Relaxed point defects in MnNi31O32 (Immm)

Each is one defect in a periodic cell, named by the atoms that it adds and removes. Nearby atoms may have rearranged, and its site needn't be the most stable one. Unless it was free, the lattice is the bulk crystal's, which may come from another functional.

One Ni vacancy (Mn2Ni61O64, net moment 6 μB), relaxed in r2SCAN+U:
127
Lattice="2.9651 5.9152 8.376 -2.9651 5.9292 -8.3859 -14.8256 -5.9152 -8.376" pbc="T T T"
Ni -16.305 1.5 -14.641
Ni -14.831 0.013 -12.561
O -16.298 1.487 -12.577
O -13.343 1.495 -12.571
Ni -14.834 2.972 -12.565
O -14.825 -2.955 -10.471
Ni -13.346 -1.468 -10.478
O -14.818 0.004 -10.488
O -11.862 0.006 -10.474
Ni -13.352 1.486 -10.473
Ni -10.368 1.486 -10.475
O -14.824 2.979 -10.475
O -11.86 2.966 -10.484
O -8.897 2.98 -10.475
Ni -13.34 4.433 -10.493
Ni -10.38 4.435 -10.494
Ni -7.378 4.417 -10.471
Mn -14.817 -5.906 -8.377
Ni -11.861 -2.941 -8.376
O -13.328 -1.5 -8.381
Ni -14.819 0.001 -8.381
Ni -11.861 0.008 -8.381
Ni -8.902 0.001 -8.382
O -7.505 1.416 -8.383
O -13.332 1.487 -8.382
O -10.389 1.487 -8.383
Ni -11.86 2.946 -8.385
Ni -8.847 2.942 -8.386
O -13.334 4.439 -8.387
O -10.385 4.441 -8.387
O -7.574 4.62 -8.389
O -4.287 4.62 -8.389
Ni -11.861 5.897 -8.387
Ni -5.93 5.92 -8.385
O -11.859 -2.967 -6.305
Ni -13.347 -1.468 -6.281
Ni -10.376 -1.469 -6.28
O -11.859 0.005 -6.288
O -8.902 0.003 -6.275
Ni -13.353 1.485 -6.29
Ni -10.369 1.485 -6.292
Ni -7.377 1.526 -6.338
O -11.86 2.965 -6.284
O -8.898 2.977 -6.293
Ni -13.342 4.435 -6.279
Ni -10.38 4.433 -6.28
Ni -7.377 4.413 -6.298
Ni -4.482 4.414 -6.296
O -11.859 5.925 -6.299
O -8.897 5.937 -6.309
O -5.932 5.934 -6.303
O -2.963 5.937 -6.315
Ni -10.382 7.415 -6.265
O -5.93 2.987 -6.169
Ni -8.892 -2.956 -4.189
O -13.329 -1.466 -4.195
O -10.382 -1.478 -4.189
O -7.412 -1.474 -4.189
Ni -11.865 0.004 -4.199
Ni -8.89 0.007 -4.202
Ni -5.926 0.014 -4.207
O -13.341 1.488 -4.19
O -10.379 1.488 -4.192
O -7.423 1.482 -4.187
O -4.439 1.482 -4.184
Ni -11.864 2.967 -4.192
Ni -8.888 2.965 -4.202
Ni -5.927 2.969 -4.177
Ni -2.972 2.97 -4.199
O -10.374 4.444 -4.196
O -1.484 4.448 -4.197
O -7.428 4.457 -4.189
O -4.435 4.462 -4.19
Ni -8.892 5.927 -4.187
Ni -5.926 5.928 -4.19
Ni -2.969 5.939 -4.178
O -7.415 7.41 -4.197
O -4.457 7.403 -4.204
O -2.966 8.902 -2.22
O -11.855 0.007 -2.076
O -8.897 -0.003 -2.089
O -5.936 0.006 -2.076
O -2.964 0.008 -2.083
Ni -10.375 1.486 -2.122
Ni -7.415 1.485 -2.122
Ni -4.437 1.495 -2.108
Ni -1.495 1.496 -2.108
O -8.897 2.948 -2.075
O -5.931 2.961 -2.08
O -2.964 2.97 -2.101
Ni -7.41 4.448 -2.101
Ni -4.444 4.465 -2.094
Ni -1.487 4.464 -2.095
O -5.938 5.922 -2.111
O -2.964 5.931 -2.099
Ni -4.414 7.445 -2.051
Ni -1.519 10.33 -2.092
Ni -1.518 7.445 -2.049
Mn -5.939 0.01 -0.002
O -10.445 1.404 0
O -7.345 1.404 0.004
O -4.444 1.496 0.003
O -1.489 1.498 -0.001
Ni -5.915 2.99 0.002
Ni -2.965 2.994 -0.001
Ni -0.016 2.99 -0.003
O -7.428 4.415 -0.002
O -4.444 4.442 -0.002
O -1.487 4.442 -0.005
Ni -2.965 6.011 -0.002
O -1.391 7.331 -0.006
Ni -0.048 8.857 -0.008
Ni -1.517 7.441 2.041
Ni -4.435 1.494 2.109
Ni -1.494 1.494 2.108
O -5.932 2.958 2.091
O -2.967 2.97 2.097
O 0.001 2.96 2.077
Ni -4.444 4.46 2.088
Ni -1.486 4.462 2.088
O -2.967 5.93 2.09
O 0.006 5.92 2.101
O 0.002 8.893 2.083
Ni -2.957 2.963 4.194
Ni -0.003 2.961 4.174
O -1.494 4.454 4.182
Ni -0.005 5.921 4.181
